Relaxed structures: Pbcn CaNb2O6(110) on P21/c La2Si2O7(011)

1 cell of CaNb2O6(110) on 1 of La2Si2O7(011), with [001] along [100]; the film is strained by +4.2% and −1.6% in the plane and −0.7% along its normal. The learned potential PET-MAD placed the film on the substrate, for up to three pairs of terminations. DFT then relaxed up to 6 Å on each side of the interface, with the rest of the substrate held and the rest of the film rigid, and the same atoms of each slab alone.

The strained slab of Pbcn CaNb2O6(110) alone (16 Ca, 32 Nb and 96 O atoms), relaxed in r2SCAN+rVV10:
144
Lattice="5.4243 0 0 -0.0936 15.7818 0 0 0 34.56" pbc="T T F"
O 4.55 4.794 6.653
O 2.268 12.702 6.655
O 5.325 7.406 7.538
O 2.488 2.293 7.621
O 4.37 10.181 7.625
O 1.475 15.305 7.551
Nb 3.994 6.106 7.705
Nb 2.815 14.01 7.716
Ca 0.742 3.751 7.958
Ca 0.673 11.647 7.972
O 2.124 5.576 8.177
O 4.68 13.46 8.195
O 4.08 0.028 8.732
O 2.807 7.919 8.737
Nb 3.052 1.664 9.155
Nb 1.091 7.008 9.249
Nb 3.811 9.56 9.164
O 4.941 5.561 9.253
O 1.866 13.456 9.259
Nb 0.281 14.896 9.253
O 4.665 2.723 9.412
O 2.199 10.624 9.419
O 1.343 0.695 9.897
O 0.111 8.584 9.889
O 1.932 3.121 10.151
O 4.928 11.011 10.157
Ca 3.399 4.828 10.863
O 1.554 6.322 10.858
Ca 3.427 12.713 10.86
O 5.252 14.217 10.867
Nb 0.416 2.361 11.144
Nb 1.023 10.249 11.147
O 4.086 1.27 11.371
O 2.784 9.163 11.375
O 5.304 3.879 11.921
O 1.538 11.77 11.931
O 4.254 6.709 12.01
O 2.544 14.6 12.008
O 1.394 1.479 12.559
O 0.047 9.368 12.559
Nb 3.174 0.337 12.77
Nb 3.697 8.221 12.77
O 4.226 12.201 12.948
O 2.606 4.313 12.951
Ca 0.714 5.766 13.143
Ca 0.674 13.663 13.149
O 2.156 7.543 13.718
O 4.623 15.433 13.719
O 4.104 2.068 14.111
O 2.754 9.957 14.118
Nb 3.157 3.696 14.532
O 4.867 7.816 14.456
Nb 3.682 11.595 14.536
O 1.909 15.706 14.456
Nb 0.459 1.066 14.709
Nb 0.981 8.964 14.713
O 4.695 4.845 14.789
O 2.137 12.739 14.789
O 1.387 2.703 15.131
O 0.039 10.595 15.133
O 1.982 5.116 15.525
O 4.85 13.009 15.524
Ca 3.424 6.892 16.094
Ca 3.374 14.781 16.093
O 5.337 0.456 16.294
O 1.535 8.346 16.293
Nb 0.441 4.439 16.474
Nb 0.97 12.328 16.476
O 4.094 3.288 16.682
O 2.748 11.186 16.687
O 2.612 0.852 17.306
O 5.296 5.932 17.258
O 4.255 8.745 17.304
O 1.517 13.828 17.263
O 1.382 3.497 17.876
O 0.035 11.386 17.877
Nb 3.162 2.355 18.087
Nb 3.685 10.239 18.088
O 2.594 6.331 18.269
O 4.214 14.219 18.266
Ca 0.702 7.784 18.461
Ca 0.662 15.681 18.467
O 4.705 1.669 19.036
O 2.144 9.561 19.036
O 4.092 4.086 19.429
O 2.742 11.975 19.435
O 1.99 1.942 19.774
Nb 3.145 5.715 19.849
O 4.855 9.834 19.774
Nb 3.67 13.614 19.854
Nb 0.447 3.085 20.026
Nb 0.969 10.983 20.031
O 4.683 6.863 20.106
O 2.125 14.757 20.107
O 1.375 4.721 20.448
O 0.027 12.613 20.45
O 1.97 7.135 20.843
O 4.838 15.027 20.841
Ca 3.456 1.018 21.41
Ca 3.412 8.91 21.412
O 5.325 2.474 21.612
O 1.523 10.364 21.61
Nb 0.429 6.457 21.792
Nb 0.958 14.346 21.794
O 4.082 5.306 22
O 2.736 13.204 22.004
O 1.586 0.084 22.548
O 5.296 7.97 22.544
O 2.596 2.907 22.633
O 4.243 10.798 22.636
O 1.335 5.512 23.192
O 0.051 13.406 23.193
Nb 3.111 4.428 23.413
Nb 3.708 12.314 23.416
O 4.307 0.468 23.697
Ca 0.705 1.972 23.692
O 2.567 8.362 23.706
Ca 0.726 9.856 23.686
O 4.627 3.673 24.404
O 2.194 11.564 24.411
O 4.021 6.103 24.679
O 2.779 13.993 24.676
O 1.935 4.061 25.149
O 4.881 11.96 25.151
O 2.254 1.227 25.292
Nb 3.029 7.669 25.309
O 4.618 9.119 25.294
Nb 3.76 15.563 25.305
Nb 0.323 5.113 25.396
Nb 1.069 13.009 25.406
O 1.32 6.758 25.829
O 0.045 14.648 25.837
O 4.865 1.22 26.379
O 2.012 9.103 26.398
Ca 3.463 3.045 26.601
Ca 3.379 10.94 26.613
Nb 1.315 0.689 26.844
Nb 0.132 8.588 26.849
O 5.187 4.497 26.939
O 1.636 12.387 26.943
O 4.23 7.292 27.036
O 2.556 15.178 27.026
O 1.859 2.005 27.907
O 5.003 9.907 27.905
